Relaxed structures from a DFT study of Hf(MeCp)2Me(OMe) adsorbed on amorphous Al2O3 with 7.2 OH per nm²

They can include metastable forms and reference structures, such as a clean host or a free molecule. Learned potentials proposed many of the starting structures, and made any amorphous part.

A slab (Al72C14H48HfO123), relaxed in r2SCAN+rVV10 with the first 104 atoms held:
258
Lattice="14.9465 0 0 -0.4733 14.8365 0 0 0 36" pbc="T T F"
H 10.179 3.767 5
H 2.469 11.185 5
H 1.038 0.044 5.199
H 8.275 7.462 5.199
H 3.041 3.541 5.731
H 10.277 10.959 5.731
O 0.355 0.411 5.761
O 10.582 3.503 5.829
O 7.592 7.829 5.761
O 2.872 10.921 5.829
H 12.92 3.476 6.071
H 5.21 10.895 6.071
O 3.419 3.941 6.52
O 10.655 11.36 6.52
H 5.532 0.909 6.611
H 12.769 8.327 6.611
O 12.959 4.206 6.703
H 6.51 6.627 6.696
O 5.249 11.624 6.703
H 13.746 14.045 6.696
O 0.907 3.279 6.923
O 9.609 5.759 6.856
O 8.144 10.697 6.923
O 1.899 13.177 6.856
O 2.869 1.349 7.008
O 5.553 1.782 7.013
O 10.105 8.767 7.008
O 12.79 9.2 7.013
O 9.796 0.95 7.106
Al 0.861 1.464 7.097
Al 9.611 2.621 7.104
O 7.967 3.343 7.13
Al 11.228 4.802 7.081
O 2.086 8.368 7.106
Al 8.097 8.883 7.097
Al 1.901 10.039 7.104
O 0.257 10.761 7.13
Al 3.518 12.22 7.081
O 6.423 5.827 7.281
O 13.659 13.245 7.281
Al 8.091 5.105 7.485
Al 0.382 12.523 7.485
Al 4.02 2.601 7.626
O 11.853 6.381 7.639
Al 11.257 10.019 7.626
O 4.143 13.8 7.639
O 14.057 1.818 7.656
O 6.348 9.236 7.656
Al 2.06 4.405 7.78
Al 10.14 7.227 7.85
Al 9.296 11.824 7.78
Al 2.43 14.646 7.85
Al 14.329 3.701 7.858
Al 6.62 11.12 7.858
O 3.364 5.818 8.201
O 10.601 13.236 8.201
Al 6.812 2.434 8.336
O 10.482 3.667 8.326
Al 14.049 9.853 8.336
O 2.772 11.086 8.326
Al 10.332 0.011 8.432
O 1.192 0.202 8.424
Al 2.622 7.429 8.432
O 8.428 7.62 8.424
O 5.396 3.583 8.509
O 0.506 5.039 8.528
Al 5.085 5.312 8.5
O 12.633 11.001 8.509
O 7.743 12.458 8.528
Al 12.322 12.73 8.5
O 2.82 3.28 8.972
O 10.057 10.698 8.972
Al 12.64 7.015 9.114
Al 4.93 14.433 9.114
O 6.635 0.832 9.174
Al 13.199 1.683 9.16
O 8.344 5.219 9.245
O 13.872 8.251 9.174
Al 5.489 9.102 9.16
O 0.634 12.637 9.245
O 11.574 0.961 9.329
O 3.864 8.38 9.329
O 13.266 3.426 9.36
O 5.556 10.844 9.36
O 3.74 0.205 9.503
O 10.977 7.623 9.503
O 8.234 2.634 9.619
O 0.524 10.053 9.619
Al 7.493 6.851 9.739
O 1.411 7.275 9.674
Al -0.216 14.27 9.739
O 8.648 14.694 9.674
Al 9.451 3.925 9.782
Al 1.741 11.344 9.782
O 5.783 6.028 9.955
O 13.02 13.446 9.955
O 13.334 5.786 10.122
O 5.624 13.205 10.122
Al 0.323 5.853 10.183
Al 7.559 13.271 10.183
O 14.385 0.993 10.252
O 6.675 8.411 10.252
Al 7.978 1.094 10.604
Al 0.268 8.512 10.604
Al 2.669 3.556 10.643
Al 9.884 10.964 10.642
Al 12.511 4.327 10.7
Al 4.815 11.745 10.69
O 3.041 11.877 10.896
O 10.707 4.463 10.951
Al 2.948 0.414 11.085
Al 11.048 0.916 11.084
Al 10.169 7.82 11.086
Al 3.334 8.336 11.084
O 1.127 4.363 11.2
O 8.612 6.926 11.214
O 8.347 11.785 11.193
O 0.892 14.425 11.217
O 4.006 4.337 11.509
O 11.216 11.755 11.504
O 9.549 1.695 11.571
O 2.859 2.104 11.584
O 0.146 6.915 11.622
O 1.831 9.115 11.572
O 10.05 9.508 11.575
O 7.384 14.336 11.626
O 12.359 2.041 11.662
Al 5.181 5.748 11.686
O 4.647 9.456 11.663
Al 12.413 13.162 11.695
O 6.635 1.69 11.773
O 13.853 9.098 11.768
Al 13.95 1.232 11.892
Al 6.238 8.655 11.898
O 3.72 6.916 12.066
O 10.968 14.34 12.072
O 11.363 7.163 12.18
O 3.683 14.581 12.154
O 6.635 4.766 12.337
O 13.801 12.17 12.381
O 12.702 4.528 12.512
O 6.226 7.065 12.534
O 4.992 11.952 12.507
O 13.485 14.486 12.544
Al 7.812 6.286 12.716
Al 0.13 13.712 12.72
Al 5.417 0.775 12.775
Al 6.638 3.104 12.84
Al 10.839 4.877 12.806
Al 12.645 8.18 12.782
Al 13.847 10.505 12.84
Al 3.129 12.326 12.752
Al 0.682 3.822 12.882
Al 7.904 11.255 12.875
O 1.367 12.455 12.914
O 14.483 2.491 12.966
Al 3.651 3.399 13.042
O 6.762 9.924 12.968
Al 10.886 10.835 13.042
Al 9.48 2.053 13.313
O 9.108 5.163 13.344
Al 0.338 6.866 13.326
Al 1.769 9.469 13.316
H 0.978 11.622 13.316
Al 7.567 14.288 13.332
Al 4.825 10.213 13.445
O 5.054 2.437 13.505
Al 12.548 2.787 13.455
O 10.793 3.178 13.529
O 12.268 9.842 13.506
O 3.073 10.609 13.517
H 8.69 4.252 13.658
O 8.074 2.926 13.802
O 2.034 3.054 13.787
O 0.11 5.189 13.81
O 0.332 10.305 13.82
O 9.272 10.523 13.788
O 7.331 12.614 13.813
O 9.491 0.328 13.886
O 3.885 5.058 13.922
Al 3.491 6.972 13.939
O 13.621 7.202 13.918
O 8.554 7.455 13.934
O 1.78 7.745 13.88
O 11.135 12.488 13.919
Al 10.731 14.391 13.944
O 5.899 14.624 13.924
Al 13.163 5.424 14.1
Al 5.43 12.848 14.089
O 0.903 14.71 14.059
O 12.297 1.096 14.177
O 4.576 8.523 14.172
O 11.387 5.749 14.35
O 3.636 13.16 14.324
Al 1.505 1.553 14.634
Al 8.748 9.049 14.661
O 13.106 3.78 14.941
H 3.905 5.004 14.895
Al 9.857 6.507 14.87
O 5.378 11.209 14.946
H 11.165 12.423 14.89
H 12.668 0.978 15.06
H 4.89 8.41 15.079
H 0.805 11.798 15.184
Al 2.252 13.86 15.201
H 13.907 3.379 15.338
H 6.186 10.818 15.34
O 3.002 0.914 15.427
O 10.251 8.29 15.377
O 0.265 2.092 15.737
O 3.586 6.683 15.7
O 1.129 12.533 15.718
O 10.839 14.081 15.704
O 7.556 9.604 15.797
H 2.842 10.407 15.877
H 13.207 11.546 15.872
H 3.58 1.325 16.07
H 10.843 8.588 16.067
O 9.171 5.851 16.298
H 3.053 7.227 16.283
H 0.238 9.804 16.251
H 10.356 14.633 16.318
H 14.153 14.093 16.352
H 9.287 4.929 16.522
H 0.115 1.636 16.566
H 7.38 9.069 16.573
H 4.551 14.575 16.651
C 2.358 10.204 16.824
C 12.887 11.524 16.917
H 11.835 11.827 16.949
C 0.978 9.928 17.028
O 2.755 13.611 16.981
H 12.956 10.491 17.267
C 14.21 13.705 17.359
C 3.904 14.262 17.481
H 4.891 11.146 17.581
C 13.71 12.445 17.757
Hf 1.29 12.227 17.913
H 4.114 0.31 18.076
C 2.996 10.272 18.077
H 4.482 13.598 18.122
H 4.972 9.485 18.157
C 4.462 10.444 18.297
C 0.772 9.809 18.421
H 0.927 0.407 18.457
C -0.083 14.304 18.455
H -0.162 9.575 18.906
C 2.002 10.05 19.068
C 14.026 12.294 19.137
H 4.683 10.784 19.308
C -0.215 13.434 19.565
H 3.593 12.56 19.672
C 2.548 12.873 19.723
H 13.745 11.459 19.76
H 2.544 13.959 19.863
H 2.172 10.052 20.133
H 2.148 12.44 20.647
H 0.169 13.611 20.555

A slab (Al72C14H48HfO123), relaxed in r2SCAN+rVV10 with the first 104 atoms held:
258
Lattice="14.9465 0 0 -0.4733 14.8365 0 0 0 36" pbc="T T F"
H 10.179 3.767 5
H 2.469 11.185 5
H 1.038 0.044 5.199
H 8.275 7.462 5.199
H 3.041 3.541 5.731
H 10.277 10.959 5.731
O 0.355 0.411 5.761
O 10.582 3.503 5.829
O 7.592 7.829 5.761
O 2.872 10.921 5.829
H 12.92 3.476 6.071
H 5.21 10.895 6.071
O 3.419 3.941 6.52
O 10.655 11.36 6.52
H 5.532 0.909 6.611
H 12.769 8.327 6.611
O 12.959 4.206 6.703
H 6.51 6.627 6.696
O 5.249 11.624 6.703
H 13.746 14.045 6.696
O 0.907 3.279 6.923
O 9.609 5.759 6.856
O 8.144 10.697 6.923
O 1.899 13.177 6.856
O 2.869 1.349 7.008
O 5.553 1.782 7.013
O 10.105 8.767 7.008
O 12.79 9.2 7.013
O 9.796 0.95 7.106
Al 0.861 1.464 7.097
Al 9.611 2.621 7.104
O 7.967 3.343 7.13
Al 11.228 4.802 7.081
O 2.086 8.368 7.106
Al 8.097 8.883 7.097
Al 1.901 10.039 7.104
O 0.257 10.761 7.13
Al 3.518 12.22 7.081
O 6.423 5.827 7.281
O 13.659 13.245 7.281
Al 8.091 5.105 7.485
Al 0.382 12.523 7.485
Al 4.02 2.601 7.626
O 11.853 6.381 7.639
Al 11.257 10.019 7.626
O 4.143 13.8 7.639
O 14.057 1.818 7.656
O 6.348 9.236 7.656
Al 2.06 4.405 7.78
Al 10.14 7.227 7.85
Al 9.296 11.824 7.78
Al 2.43 14.646 7.85
Al 14.329 3.701 7.858
Al 6.62 11.12 7.858
O 3.364 5.818 8.201
O 10.601 13.236 8.201
Al 6.812 2.434 8.336
O 10.482 3.667 8.326
Al 14.049 9.853 8.336
O 2.772 11.086 8.326
Al 10.332 0.011 8.432
O 1.192 0.202 8.424
Al 2.622 7.429 8.432
O 8.428 7.62 8.424
O 5.396 3.583 8.509
O 0.506 5.039 8.528
Al 5.085 5.312 8.5
O 12.633 11.001 8.509
O 7.743 12.458 8.528
Al 12.322 12.73 8.5
O 2.82 3.28 8.972
O 10.057 10.698 8.972
Al 12.64 7.015 9.114
Al 4.93 14.433 9.114
O 6.635 0.832 9.174
Al 13.199 1.683 9.16
O 8.344 5.219 9.245
O 13.872 8.251 9.174
Al 5.489 9.102 9.16
O 0.634 12.637 9.245
O 11.574 0.961 9.329
O 3.864 8.38 9.329
O 13.266 3.426 9.36
O 5.556 10.844 9.36
O 3.74 0.205 9.503
O 10.977 7.623 9.503
O 8.234 2.634 9.619
O 0.524 10.053 9.619
Al 7.493 6.851 9.739
O 1.411 7.275 9.674
Al -0.216 14.27 9.739
O 8.648 14.694 9.674
Al 9.451 3.925 9.782
Al 1.741 11.344 9.782
O 5.783 6.028 9.955
O 13.02 13.446 9.955
O 13.334 5.786 10.122
O 5.624 13.205 10.122
Al 0.323 5.853 10.183
Al 7.559 13.271 10.183
O 14.385 0.993 10.252
O 6.675 8.411 10.252
Al 7.978 1.094 10.604
Al 0.268 8.512 10.604
Al 2.656 3.562 10.643
Al 9.898 10.941 10.647
Al 12.511 4.328 10.708
Al 4.801 11.747 10.697
O 10.71 4.497 10.94
O 2.996 11.874 10.956
Al 2.942 0.419 11.089
Al 11.049 0.921 11.078
Al 10.169 7.792 11.087
Al 3.34 8.337 11.084
O 1.125 4.39 11.197
O 8.609 6.923 11.207
O 8.357 11.781 11.182
O 0.913 14.349 11.211
O 4.006 4.346 11.499
O 11.23 11.74 11.511
O 9.556 1.708 11.569
O 2.821 2.11 11.585
O 0.145 6.924 11.618
O 1.838 9.121 11.563
O 10.068 9.48 11.575
O 7.378 14.338 11.62
O 12.365 2.033 11.651
Al 5.188 5.755 11.691
O 13.831 9.09 11.749
O 4.655 9.464 11.668
Al 12.412 13.16 11.682
O 6.659 1.709 11.787
Al 13.951 1.231 11.901
Al 6.247 8.66 11.898
O 10.951 14.328 12.05
O 3.721 6.924 12.072
O 11.328 7.095 12.228
O 3.682 14.641 12.177
O 6.671 4.783 12.329
O 13.865 12.165 12.317
O 12.742 4.522 12.497
O 6.227 7.071 12.533
O 4.989 11.938 12.509
O 13.462 14.47 12.525
Al 7.822 6.292 12.709
Al 0.1 13.686 12.696
Al 5.428 0.813 12.785
Al 6.678 3.127 12.848
Al 10.976 5.012 12.825
Al 12.644 8.153 12.78
Al 13.855 10.501 12.816
Al 3.117 12.246 12.81
Al 0.648 3.872 12.874
Al 7.907 11.284 12.86
O 14.522 2.486 12.958
Al 3.667 3.435 13.039
O 6.791 9.918 12.982
Al 10.906 10.856 13.064
Al 9.519 2.109 13.306
Al 0.316 6.868 13.318
Al 1.758 9.459 13.305
O 1.39 12.557 13.322
Al 7.576 14.327 13.325
Al 12.551 2.857 13.402
O 9.188 5.246 13.385
O 5.075 2.48 13.504
O 10.805 3.26 13.521
O 12.274 9.836 13.502
Al 4.846 10.206 13.473
O 3.083 10.566 13.545
H 0.959 11.653 13.64
H 8.806 4.328 13.672
O 8.109 2.971 13.813
O 2.045 3.15 13.787
O 0.346 10.33 13.78
O 9.276 10.565 13.77
O 7.339 12.643 13.796
O 1.314 0.018 13.915
O 9.498 0.364 13.875
O 3.978 5.09 13.908
O 0.125 5.213 13.859
Al 3.496 6.977 13.945
O 13.641 7.265 13.941
O 8.522 7.484 13.908
O 1.781 7.745 13.873
O 11.205 12.508 13.917
Al 10.739 14.421 13.913
O 5.909 14.65 13.924
O 12.28 1.128 14.126
Al 5.451 12.867 14.076
O 4.615 8.512 14.199
O 3.669 13.161 14.32
O 11.454 5.801 14.485
Al 1.524 1.635 14.583
Al 13.267 5.521 14.589
Al 8.689 9.085 14.602
Al 2.16 13.943 14.838
O 13.124 3.688 14.948
H 4.079 5.012 14.871
Al 9.855 6.552 14.856
O 5.394 11.23 14.939
H 11.251 12.477 14.889
H 5.175 8.328 14.963
H 12.491 1.074 15.066
O 3.056 0.894 15.273
H 13.907 3.233 15.32
O 10.184 8.354 15.345
H 6.188 10.833 15.356
O 3.53 6.636 15.7
O 7.478 9.594 15.749
O 10.836 14.143 15.684
O 0.361 2.091 15.804
H 3.678 1.218 15.924
H 12.726 8.206 15.907
H 10.866 8.758 15.884
H 1.096 5.965 16.2
H 0.591 8.368 16.199
H 10.177 14.55 16.244
H 0.409 4.321 16.34
H 8.864 5.023 16.336
O 9.147 5.938 16.314
O 13.946 5.885 16.336
H 3.3 7.337 16.311
O 1.476 13.287 16.273
H 0.082 1.372 16.376
H 0.27 10.07 16.422
C 0.304 5.361 16.646
H 7.491 9.207 16.626
H 1.776 12.438 16.594
C 12.783 8.401 16.97
C 0.33 9.116 16.951
H 12.414 3.684 17.129
C 13.978 8.8 17.617
H 0.468 5.388 17.74
H 1.139 9.174 17.682
H 10.77 7.847 17.781
H 10.546 5.411 17.916
C 11.78 8.19 17.95
C 12.371 4.149 18.104
H -0.079 2.863 18.17
Hf 13.424 6.419 18.329
C 11.388 5.081 18.511
C 13.7 8.855 19.002
C 13.316 3.992 19.144
C 14.466 3.039 19.168
C 12.359 8.475 19.215
H 1.065 7.195 19.273
H 14.144 2.074 19.57
C 0.294 6.544 19.701
H 0.328 3.4 19.805
C 11.712 5.487 19.835
H 14.41 9.127 19.767
H 0.766 5.577 19.9
C 12.9 4.829 20.215
H 11.856 8.436 20.168
H 11.143 6.171 20.444
H 0.034 6.968 20.676
H 13.416 4.937 21.157

A slab (Al72C14H48HfO123), relaxed in r2SCAN+rVV10 with the first 104 atoms held:
258
Lattice="14.9465 0 0 -0.4733 14.8365 0 0 0 36" pbc="T T F"
H 10.179 3.767 5
H 2.469 11.185 5
H 1.038 0.044 5.199
H 8.275 7.462 5.199
H 3.041 3.541 5.731
H 10.277 10.959 5.731
O 0.355 0.411 5.761
O 10.582 3.503 5.829
O 7.592 7.829 5.761
O 2.872 10.921 5.829
H 12.92 3.476 6.071
H 5.21 10.895 6.071
O 3.419 3.941 6.52
O 10.655 11.36 6.52
H 5.532 0.909 6.611
H 12.769 8.327 6.611
O 12.959 4.206 6.703
H 6.51 6.627 6.696
O 5.249 11.624 6.703
H 13.746 14.045 6.696
O 0.907 3.279 6.923
O 9.609 5.759 6.856
O 8.144 10.697 6.923
O 1.899 13.177 6.856
O 2.869 1.349 7.008
O 5.553 1.782 7.013
O 10.105 8.767 7.008
O 12.79 9.2 7.013
O 9.796 0.95 7.106
Al 0.861 1.464 7.097
Al 9.611 2.621 7.104
O 7.967 3.343 7.13
Al 11.228 4.802 7.081
O 2.086 8.368 7.106
Al 8.097 8.883 7.097
Al 1.901 10.039 7.104
O 0.257 10.761 7.13
Al 3.518 12.22 7.081
O 6.423 5.827 7.281
O 13.659 13.245 7.281
Al 8.091 5.105 7.485
Al 0.382 12.523 7.485
Al 4.02 2.601 7.626
O 11.853 6.381 7.639
Al 11.257 10.019 7.626
O 4.143 13.8 7.639
O 14.057 1.818 7.656
O 6.348 9.236 7.656
Al 2.06 4.405 7.78
Al 10.14 7.227 7.85
Al 9.296 11.824 7.78
Al 2.43 14.646 7.85
Al 14.329 3.701 7.858
Al 6.62 11.12 7.858
O 3.364 5.818 8.201
O 10.601 13.236 8.201
Al 6.812 2.434 8.336
O 10.482 3.667 8.326
Al 14.049 9.853 8.336
O 2.772 11.086 8.326
Al 10.332 0.011 8.432
O 1.192 0.202 8.424
Al 2.622 7.429 8.432
O 8.428 7.62 8.424
O 5.396 3.583 8.509
O 0.506 5.039 8.528
Al 5.085 5.312 8.5
O 12.633 11.001 8.509
O 7.743 12.458 8.528
Al 12.322 12.73 8.5
O 2.82 3.28 8.972
O 10.057 10.698 8.972
Al 12.64 7.015 9.114
Al 4.93 14.433 9.114
O 6.635 0.832 9.174
Al 13.199 1.683 9.16
O 8.344 5.219 9.245
O 13.872 8.251 9.174
Al 5.489 9.102 9.16
O 0.634 12.637 9.245
O 11.574 0.961 9.329
O 3.864 8.38 9.329
O 13.266 3.426 9.36
O 5.556 10.844 9.36
O 3.74 0.205 9.503
O 10.977 7.623 9.503
O 8.234 2.634 9.619
O 0.524 10.053 9.619
Al 7.493 6.851 9.739
O 1.411 7.275 9.674
Al -0.216 14.27 9.739
O 8.648 14.694 9.674
Al 9.451 3.925 9.782
Al 1.741 11.344 9.782
O 5.783 6.028 9.955
O 13.02 13.446 9.955
O 13.334 5.786 10.122
O 5.624 13.205 10.122
Al 0.323 5.853 10.183
Al 7.559 13.271 10.183
O 14.385 0.993 10.252
O 6.675 8.411 10.252
Al 7.978 1.094 10.604
Al 0.268 8.512 10.604
Al 2.656 3.554 10.64
Al 9.9 10.971 10.644
Al 12.514 4.327 10.7
Al 4.802 11.746 10.704
O 10.708 4.467 10.95
O 2.999 11.887 10.95
Al 2.938 0.414 11.087
Al 11.052 0.918 11.084
Al 10.175 7.829 11.086
Al 3.337 8.348 11.08
O 1.127 4.374 11.204
O 8.616 6.937 11.221
O 8.363 11.794 11.194
O 0.909 14.357 11.209
O 4.003 4.34 11.486
O 11.239 11.758 11.509
O 9.553 1.704 11.565
O 2.82 2.103 11.578
O 0.143 6.921 11.62
O 1.838 9.127 11.566
O 10.055 9.515 11.576
O 7.383 14.338 11.617
O 12.361 2.044 11.664
Al 5.176 5.755 11.693
O 4.652 9.476 11.658
Al 12.428 13.171 11.691
O 6.636 1.694 11.753
O 13.869 9.115 11.769
Al 13.959 1.246 11.898
Al 6.239 8.662 11.896
O 3.719 6.93 12.055
O 10.966 14.339 12.068
O 11.371 7.185 12.185
O 3.668 14.601 12.173
O 6.649 4.773 12.32
O 13.876 12.191 12.332
O 12.703 4.538 12.51
O 6.226 7.071 12.532
O 4.995 11.961 12.518
O 13.476 14.494 12.538
Al 7.809 6.29 12.716
Al 0.121 13.727 12.719
Al 5.424 0.782 12.766
Al 6.648 3.11 12.807
Al 10.849 4.879 12.802
Al 12.659 8.202 12.78
Al 13.882 10.53 12.835
Al 3.132 12.31 12.808
Al 0.697 3.828 12.89
Al 7.918 11.261 12.873
O 14.477 2.521 12.958
Al 3.673 3.436 13.033
O 6.779 9.925 12.965
Al 10.908 10.854 13.054
Al 9.489 2.061 13.306
O 9.118 5.173 13.335
Al 0.344 6.877 13.323
Al 1.774 9.484 13.31
O 1.399 12.586 13.326
Al 7.579 14.292 13.318
O 5.064 2.451 13.474
Al 12.558 2.794 13.459
O 10.798 3.187 13.531
O 12.295 9.867 13.505
Al 4.841 10.223 13.457
O 3.084 10.61 13.531
H 0.983 11.683 13.641
H 8.708 4.274 13.658
O 8.07 2.92 13.791
O 2.075 3.107 13.81
O 0.118 5.201 13.809
O 0.364 10.347 13.803
O 9.289 10.535 13.788
O 7.349 12.621 13.812
O 1.365 0.062 13.923
O 9.494 0.337 13.869
O 3.991 5.105 13.875
Al 3.5 6.982 13.931
O 13.627 7.214 13.916
O 1.786 7.76 13.871
O 11.185 12.502 13.924
Al 10.734 14.401 13.939
O 5.92 14.643 13.903
O 8.53 7.438 13.978
Al 13.174 5.433 14.092
Al 5.454 12.864 14.117
O 12.299 1.101 14.18
O 4.595 8.526 14.163
O 11.399 5.755 14.346
O 3.679 13.189 14.349
Al 1.576 1.628 14.72
Al 8.76 9.057 14.655
H 4.14 5.007 14.836
O 13.114 3.793 14.945
Al 9.871 6.512 14.862
O 5.398 11.208 14.944
H 11.204 12.454 14.897
Al 2.16 13.948 14.903
H 12.594 1 15.095
H 4.934 8.398 15.058
H 13.921 3.397 15.34
O 10.274 8.298 15.346
H 6.201 10.821 15.349
O 2.997 0.836 15.524
H 6.785 3.856 15.623
H 7.546 1.324 15.698
H 4.237 2.987 15.701
O 3.57 6.688 15.684
O 10.787 14.106 15.701
O 0.32 2.2 15.783
O 7.583 9.623 15.802
H 10.953 8.633 15.929
O 9.247 5.748 16.281
H 3.063 7.245 16.274
H 1.43 12.229 16.333
O 1.451 13.183 16.272
H 10.174 14.571 16.27
H 3.488 1.005 16.375
C 4.712 3.613 16.441
C 6.062 4.044 16.405
H 6.807 13.184 16.457
H 5.184 13.938 16.532
H 0.165 1.721 16.598
H 9.818 5.069 16.643
H 7.403 9.096 16.581
C 7.663 1.237 16.768
C 6.102 13.734 17.092
H 8.76 3.105 17.273
H 2.058 4.492 17.485
C 7.214 0.158 17.577
C 8.32 2.178 17.606
C 6.329 4.712 17.619
C 4.129 4.035 17.661
O 4.333 1.063 17.802
H 2.385 2.81 17.892
H 7.275 5.159 17.883
H 5.838 13.072 17.916
H 2.85 14.109 18.035
Hf 5.889 2.285 18.141
C 2.71 3.837 18.069
C 5.141 4.699 18.39
C 3.878 0.002 18.632
C 7.53 0.478 18.913
C 8.214 1.724 18.934
H 2.567 4.064 19.126
H 4.237 14.334 19.134
H 3.214 0.401 19.406
H 5.02 5.125 19.374
H 8.581 2.228 19.815
H 6.824 14.708 19.775
C 5.526 2.466 20.349
H 4.497 2.799 20.53
H 5.653 1.5 20.849
H 6.183 3.175 20.862
